Relaxed point defects in BaW2TeO9 (Pnma)

Each is one defect in a periodic cell, named by the atoms that it adds and removes. Nearby atoms may have rearranged, and its site needn't be the most stable one. Unless it was free, the lattice is the bulk crystal's, which may come from another functional.

W in place of one Ba atom (Ba7O72Te8W17, charge +4), loosely relaxed in r2SCAN:
104
Lattice="0 11.188 0 0 5.594 -9.883 -14.0329 0 0" pbc="T T T"
O -10.264 11.106 -9.626
O -10.358 14.132 -9.605
W -4.714 7.041 -9.378
Ba -12.537 12.59 -9.354
W -4.633 12.575 -9.329
O -8.166 15.579 -9.15
O -8.123 9.564 -9.128
O -13.267 9.926 -8.9
O -13.241 15.288 -8.903
O -5.784 5.499 -8.275
O -5.826 11.077 -8.283
O -5.995 13.875 -8.233
O -5.841 8.28 -8.119
O -1.227 8.427 -7.954
Te -8.805 12.614 -7.967
O -1.222 5.521 -7.937
O -1.289 14.008 -7.89
Te -8.934 6.988 -7.765
O -1.294 11.133 -7.826
O -3.586 6.894 -7.73
W -6.768 9.749 -7.56
O -3.676 12.584 -7.564
W -6.763 15.363 -7.573
W -13.876 9.845 -7.262
O -10.583 12.547 -7.263
W -13.82 4.188 -7.247
O -10.562 6.847 -6.865
Te -1.877 6.98 -6.92
O -8.179 11.192 -6.901
O -8.303 14.06 -6.872
O -8.076 5.641 -6.766
Te -1.945 12.62 -6.786
O -8.209 8.385 -6.739
O -12.881 5.559 -6.557
O -12.875 8.37 -6.627
O -12.887 11.192 -6.574
O -12.906 13.897 -6.63
O -6.148 4.144 -5.914
O -6.215 9.802 -5.876
W -11.603 12.628 -5.661
O -0.942 4.155 -5.482
Ba -5.518 6.967 -5.534
W -11.953 7.128 -5.522
O -0.952 9.758 -5.456
Ba -5.475 12.567 -5.399
O -3.297 5.518 -5.181
O -3.342 8.48 -5.179
O -3.246 13.999 -5.096
O -3.22 11.181 -4.999
O -10.827 2.813 -4.904
O -10.858 11.286 -4.816
O -11.013 8.342 -4.637
O -11.15 5.627 -4.493
Ba -8.531 4.195 -4.394
W -2.425 4.216 -4.414
W -2.434 9.736 -4.38
Ba -8.645 9.829 -4.422
O -13.346 7.077 -4.337
O -13.138 12.621 -4.292
O -7.863 12.562 -3.979
O -8.052 6.954 -3.823
Te -12.013 4.497 -3.247
O -1.329 5.57 -3.18
O -1.369 8.408 -3.132
O -1.196 2.786 -3.038
O -5.985 2.865 -3.001
O -5.944 5.645 -3.035
Te -12.189 9.686 -3.035
O -6.023 8.417 -2.938
O -1.178 11.198 -2.889
O -5.777 11.339 -2.852
W -0.086 12.603 -2.818
O -3.512 4.193 -2.697
W -0.393 6.99 -2.606
O -3.503 9.736 -2.636
O -10.631 1.579 -2.502
W -7.353 1.397 -2.276
O -10.415 4.376 -2.296
W -7.165 7.11 -2.299
O -10.461 9.643 -2.295
O -12.836 5.723 -2.088
Te -5.227 4.233 -1.949
O -12.933 8.366 -1.941
O -12.739 11.179 -1.845
Te -5.104 9.973 -1.73
O -8.256 11.119 -1.704
O -8.352 2.766 -1.644
O -8.18 5.518 -1.499
O -8.295 8.363 -1.464
O -13.208 2.247 -1.308
W -11.414 1.439 -1.012
O -0.829 6.946 -0.876
O -6.18 1.506 -0.588
W -9.281 4.356 -0.601
O -6.065 6.924 -0.642
W -9.378 9.687 -0.576
Ba -1.543 4.216 -0.532
Ba -1.572 9.699 -0.47
O -3.936 11.265 -0.433
O -3.803 2.772 -0.166
O -3.686 5.71 -0.168
O -10.536 11.235 -0.155
O -10.622 2.818 -0.114
O -3.848 8.409 -0.106

W in place of one Ba atom (Ba7O72Te8W17, charge +3, atomic moments summing to 0.9 μB), loosely relaxed in r2SCAN:
104
Lattice="0 11.188 0 0 5.594 -9.883 -14.0329 0 0" pbc="T T T"
O -10.307 11.07 -9.557
O -10.307 14.141 -9.547
W -4.648 6.993 -9.382
Ba -12.499 12.629 -9.373
W -4.64 12.567 -9.338
O -8.122 9.618 -9.138
O -8.103 15.575 -9.145
O -13.269 9.939 -8.909
O -13.257 15.317 -8.909
O -5.762 5.543 -8.209
O -5.857 8.319 -8.152
O -5.852 11.127 -8.247
O -5.925 13.919 -8.228
Te -8.806 12.598 -7.975
O -1.242 5.537 -7.922
O -1.214 8.445 -7.931
O -1.288 14.021 -7.894
Te -8.938 6.971 -7.772
O -1.28 11.154 -7.836
O -3.601 7.001 -7.659
W -6.774 9.751 -7.563
O -3.661 12.576 -7.575
W -6.746 15.377 -7.572
W -13.829 4.2 -7.252
W -13.871 9.865 -7.268
O -10.583 12.586 -7.25
O -10.576 6.833 -6.883
Te -1.884 6.999 -6.895
O -8.21 11.19 -6.873
O -8.269 14.038 -6.883
O -8.101 5.629 -6.76
O -8.233 8.392 -6.766
Te -1.945 12.631 -6.79
O -12.889 5.568 -6.556
O -12.855 8.395 -6.637
O -12.871 11.211 -6.586
O -12.906 13.917 -6.637
O -6.178 4.141 -5.889
O -6.224 9.788 -5.874
W -11.599 12.634 -5.659
O -0.952 4.167 -5.478
Ba -5.534 6.987 -5.494
W -11.952 7.142 -5.537
O -0.928 9.784 -5.449
Ba -5.501 12.556 -5.427
O -3.308 5.523 -5.182
O -3.322 8.494 -5.191
O -3.258 14.005 -5.099
O -3.208 11.196 -5.036
O -10.852 2.829 -4.882
O -10.84 11.299 -4.822
O -10.99 8.335 -4.654
O -11.156 5.636 -4.48
Ba -8.535 4.168 -4.389
W -2.438 4.218 -4.413
O -13.35 7.103 -4.359
Ba -8.601 9.831 -4.384
W -2.431 9.757 -4.389
O -13.15 12.614 -4.298
O -7.878 12.605 -3.96
O -7.976 6.991 -3.875
Te -12.028 4.498 -3.259
O -1.332 5.584 -3.188
O -1.364 8.417 -3.135
O -5.903 2.782 -2.978
O -1.198 2.797 -3.046
O -5.964 5.57 -3.01
O -5.969 8.412 -2.973
Te -12.177 9.687 -3.036
O -5.898 11.213 -2.988
O -1.188 11.213 -2.886
W -0.092 12.611 -2.816
O -3.501 4.206 -2.692
O -3.511 9.764 -2.68
W -0.387 6.997 -2.612
O -10.636 1.537 -2.495
W -7.337 1.399 -2.26
O -10.443 4.346 -2.298
W -7.255 6.984 -2.261
O -10.469 9.643 -2.289
O -12.834 5.744 -2.106
Te -5.211 4.182 -1.919
O -12.934 8.372 -1.946
Te -5.218 9.821 -1.909
O -12.752 11.169 -1.85
O -8.303 11.167 -1.671
O -8.308 2.795 -1.628
O -8.288 5.554 -1.515
O -8.298 8.411 -1.505
O -13.23 2.228 -1.295
W -11.426 1.395 -1.005
O -0.822 6.944 -0.883
O -6.12 1.391 -0.624
W -9.349 4.304 -0.57
O -6.081 6.953 -0.642
W -9.327 9.683 -0.577
Ba -1.562 4.216 -0.522
Ba -1.588 9.705 -0.485
O -3.8 2.771 -0.198
O -3.733 5.66 -0.166
O -3.746 11.278 -0.246
O -10.621 2.799 -0.112
O -3.805 8.349 -0.139
O -10.548 11.223 -0.131

W in place of one Te atom (Ba8O72Te7W17, charge +2), loosely relaxed in r2SCAN:
104
Lattice="0 11.188 0 0 5.594 -9.883 -14.0329 0 0" pbc="T T T"
O -10.324 10.98 -9.641
O -10.331 14.201 -9.634
O -9.816 5.717 -9.5
W -4.569 6.995 -9.452
O -9.822 8.273 -9.497
W -4.627 12.589 -9.41
Ba -12.627 6.992 -9.334
O -7.825 10.001 -9.336
O -7.822 15.169 -9.339
Ba -12.53 12.585 -9.249
O -13.139 9.762 -8.868
O -13.138 15.413 -8.868
O -5.699 5.55 -8.291
O -5.718 8.416 -8.28
W -9.22 6.998 -8.102
O -5.701 11.217 -8.126
O -5.712 13.94 -8.118
O -1.109 5.598 -7.981
O -1.116 8.391 -7.981
O -1.111 14.005 -7.951
O -1.104 11.172 -7.948
Te -8.885 12.589 -7.874
O -3.544 6.991 -7.727
W -6.691 9.793 -7.675
O -3.512 12.586 -7.725
W -6.69 15.378 -7.679
O -8.218 5.659 -7.426
O -8.239 8.343 -7.409
W -13.73 4.199 -7.183
W -13.729 9.779 -7.182
O -10.671 6.983 -7.121
O -10.603 12.582 -7.119
Te -1.834 6.993 -6.925
O -8.164 11.161 -6.867
Te -1.825 12.587 -6.909
O -8.175 14.024 -6.87
O -12.807 8.352 -6.551
O -12.798 11.187 -6.557
O -12.804 13.973 -6.563
O -12.804 5.619 -6.541
O -6.338 4.358 -5.937
O -6.336 9.629 -5.933
O -0.951 4.23 -5.589
O -0.948 9.75 -5.587
Ba -5.469 6.992 -5.542
Ba -5.471 12.584 -5.536
W -11.654 12.585 -5.375
W -11.736 6.99 -5.314
O -3.275 5.566 -5.167
O -3.269 8.413 -5.164
O -3.285 11.104 -5.189
O -3.283 14.063 -5.182
O -10.78 2.748 -4.68
O -10.774 5.651 -4.701
O -10.779 8.338 -4.711
O -10.775 11.241 -4.672
W -2.415 4.213 -4.455
W -2.414 9.77 -4.455
Ba -8.562 4.144 -4.362
Ba -8.564 9.839 -4.364
O -13.098 12.587 -4.215
O -13.105 6.993 -4.146
O -7.852 6.994 -4.006
O -7.82 12.588 -4.023
O -1.268 2.817 -3.271
O -1.272 11.174 -3.275
O -1.246 5.587 -3.209
O -1.242 8.403 -3.204
O -5.824 2.787 -3.062
O -5.812 11.213 -3.061
O -5.907 5.617 -2.98
O -5.92 8.384 -2.977
Te -12.226 4.178 -2.892
Te -12.225 9.803 -2.89
O -3.462 4.239 -2.732
O -3.462 9.743 -2.733
W -0.354 12.588 -2.654
W -0.337 6.993 -2.558
W -7.241 1.397 -2.336
W -7.29 6.994 -2.317
O -10.505 4.037 -2.101
O -10.503 9.948 -2.102
Te -5.16 4.179 -1.951
Te -5.159 9.816 -1.95
O -12.945 2.784 -1.847
O -12.893 5.596 -1.829
O -12.89 8.384 -1.825
O -12.948 11.197 -1.848
O -8.182 2.824 -1.73
O -8.334 5.592 -1.713
O -8.344 8.382 -1.707
O -8.174 11.151 -1.736
O -0.901 1.396 -0.953
O -0.878 6.99 -0.865
O -6.062 1.401 -0.676
O -6.147 6.995 -0.616
W -9.287 4.233 -0.541
Ba -1.512 4.206 -0.533
W -9.289 9.754 -0.538
Ba -1.512 9.779 -0.534
O -3.728 2.751 -0.305
O -3.794 5.646 -0.277
O -3.798 8.352 -0.267
O -3.722 11.248 -0.319

W in place of one Te atom (Ba8O72Te7W17, charge +1, atomic moments summing to 0.9 μB), loosely relaxed in r2SCAN:
104
Lattice="0 11.188 0 0 5.594 -9.883 -14.0329 0 0" pbc="T T T"
O -10.293 10.979 -9.6
O -10.301 14.202 -9.593
O -9.811 5.71 -9.484
O -9.815 8.279 -9.482
Ba -12.566 6.992 -9.35
W -4.573 6.995 -9.439
W -4.648 12.589 -9.404
O -7.786 9.985 -9.342
Ba -12.471 12.586 -9.278
O -7.785 15.185 -9.345
O -13.151 9.758 -8.875
O -13.149 15.417 -8.874
O -5.687 5.558 -8.268
O -5.703 8.411 -8.258
W -9.22 6.997 -8.118
O -5.709 11.218 -8.117
O -5.718 13.942 -8.11
O -1.12 5.595 -7.975
O -1.13 8.397 -7.976
O -1.117 11.172 -7.954
O -1.125 14.007 -7.957
Te -8.886 12.59 -7.9
O -3.541 6.99 -7.707
W -6.7 9.784 -7.67
O -3.523 12.586 -7.707
W -6.699 15.389 -7.674
O -8.208 5.659 -7.416
O -8.226 8.342 -7.401
W -13.74 4.196 -7.19
W -13.74 9.782 -7.189
O -10.692 6.984 -7.127
O -10.6 12.581 -7.121
Te -1.832 6.993 -6.917
O -8.173 11.16 -6.879
Te -1.831 12.588 -6.914
O -8.183 14.024 -6.881
O -12.803 11.19 -6.567
O -12.81 13.968 -6.575
O -12.819 5.61 -6.537
O -12.824 8.359 -6.547
O -6.344 4.35 -5.925
O -6.34 9.637 -5.921
O -0.962 4.212 -5.59
O -0.959 9.769 -5.588
Ba -5.481 6.992 -5.549
Ba -5.495 12.584 -5.548
W -11.654 12.585 -5.39
W -11.719 6.99 -5.333
O -3.277 5.564 -5.161
O -3.273 8.415 -5.158
O -3.302 11.107 -5.173
O -3.301 14.06 -5.165
O -10.782 2.749 -4.692
O -10.77 5.65 -4.702
O -10.778 8.34 -4.71
O -10.778 11.241 -4.683
Ba -8.56 4.144 -4.356
W -2.422 4.208 -4.449
Ba -8.561 9.837 -4.361
W -2.422 9.776 -4.449
O -13.097 6.991 -4.161
O -13.099 12.587 -4.222
O -7.859 6.994 -4.025
O -7.841 12.587 -4.021
O -1.268 2.815 -3.266
O -1.272 11.175 -3.27
O -1.242 5.586 -3.215
O -1.239 8.403 -3.212
O -5.828 2.784 -3.064
O -5.817 11.215 -3.061
O -5.904 5.598 -2.992
O -5.915 8.403 -2.99
Te -12.217 4.175 -2.898
Te -12.216 9.806 -2.899
O -3.461 4.235 -2.723
O -3.461 9.749 -2.724
W -0.348 12.587 -2.651
W -0.325 6.993 -2.573
W -7.241 1.397 -2.338
W -7.291 6.994 -2.338
O -10.51 4.031 -2.108
O -10.509 9.952 -2.108
Te -5.172 4.178 -1.953
Te -5.17 9.815 -1.951
O -12.943 2.781 -1.852
O -12.946 11.198 -1.854
O -12.888 5.596 -1.839
O -12.884 8.384 -1.838
O -8.191 2.82 -1.721
O -8.369 5.593 -1.713
O -8.376 8.383 -1.705
O -8.185 11.158 -1.724
O -0.889 1.396 -0.949
O -0.859 6.99 -0.876
O -6.056 1.402 -0.672
W -9.249 4.247 -0.56
O -6.149 6.995 -0.62
W -9.253 9.74 -0.558
Ba -1.516 4.21 -0.535
Ba -1.515 9.776 -0.536
O -3.719 2.749 -0.284
O -3.797 5.646 -0.257
O -3.715 11.249 -0.297
O -3.8 8.349 -0.249
